Relaxed surfaces of Ti6N5 (C2/m)

Miller indices refer to the conventional cell with roughly a = 9.5 Å, b = 4.2 Å, c = 6.0 Å, beta = 108.6°. A slab's termination, or an adsorbate's site, needn't be the most stable one. Unless it was free, the lattice is the bulk crystal's, which may come from another functional.

A (010) slab (25 N and 30 Ti atoms), relaxed in r2SCAN:
55
Lattice="5.9654 0 0 -2.9405 8.9388 0 0 0 23.1781" pbc="T T F"
N 1.497 1.481 7.301
N 4.486 1.533 7.266
N 1.512 4.469 7.264
N -1.461 7.406 7.266
N 1.527 7.458 7.301
Ti 2.983 0 7.433
Ti 0 0 7.483
Ti 0.09 2.912 7.453
Ti 2.936 2.878 7.475
Ti 2.935 6.027 7.453
Ti 0.089 6.061 7.475
N 0 0 9.485
Ti 1.483 1.512 9.476
Ti 4.51 1.543 9.484
N 0.022 2.971 9.477
N 3.004 2.989 9.488
Ti -1.47 4.469 9.467
Ti 1.512 4.469 9.491
N 0.021 5.95 9.488
N 3.003 5.967 9.477
Ti -1.486 7.396 9.484
Ti 1.542 7.427 9.476
Ti 0 0 11.589
Ti 2.983 0 11.589
N 1.502 1.478 11.589
N 4.472 1.481 11.589
Ti 0.054 2.935 11.589
Ti 2.956 2.898 11.589
N 1.512 4.469 11.589
Ti 0.069 6.041 11.589
Ti 2.971 6.004 11.589
N -1.447 7.458 11.589
N 1.522 7.461 11.589
N 0 0 13.693
Ti 1.483 1.512 13.702
Ti 4.51 1.543 13.694
N 0.022 2.971 13.701
N 3.004 2.989 13.69
Ti -1.47 4.469 13.711
Ti 1.512 4.469 13.687
N 0.021 5.95 13.69
N 3.003 5.967 13.701
Ti -1.486 7.396 13.694
Ti 1.542 7.427 13.702
Ti 0 0 15.695
Ti 2.983 0 15.745
Ti 0.09 2.912 15.725
Ti 2.936 2.878 15.703
Ti 2.935 6.027 15.725
Ti 0.089 6.061 15.703
N 1.497 1.481 15.877
N 4.486 1.533 15.912
N 1.512 4.469 15.914
N -1.461 7.406 15.912
N 1.527 7.458 15.877

A (20-1) slab (15 N and 18 Ti atoms, net moment 0.3 μB), relaxed in r2SCAN with the first 11 atoms held:
33
Lattice="4.239 0 0 2.1195 6.3091 0 0 0 25.3544" pbc="T T F"
N 4.239 0.006 11.581
Ti 4.239 2.105 11.586
N 4.239 4.204 11.59
Ti 2.12 4.264 11.576
Ti 4.239 6.255 11.595
Ti 4.239 0.025 13.619
N 2.12 0.006 13.711
N 4.239 2.106 13.686
N 2.12 4.21 13.699
Ti 4.239 4.21 13.699
Ti 2.12 2.086 13.778
N 2.12 2.146 7.278
N 2.12 6.282 7.283
Ti 2.12 0.112 7.46
Ti 4.239 2.011 7.457
Ti 2.12 4.224 7.468
Ti 2.12 2.119 9.408
N 2.12 0.006 9.462
Ti 4.239 0.013 9.513
N 4.239 2.105 9.472
N 2.12 4.215 9.451
Ti 4.239 4.19 9.551
Ti 2.12 0.006 15.799
N 2.12 2.112 15.812
Ti 4.239 2.141 15.796
Ti 2.12 4.167 15.802
N 4.239 4.209 15.813
Ti 2.12 2.084 17.802
Ti 4.239 4.241 17.806
Ti 0 0 17.86
N 4.239 2.105 17.984
N 2.12 4.219 17.988
N 4.239 6.308 17.981
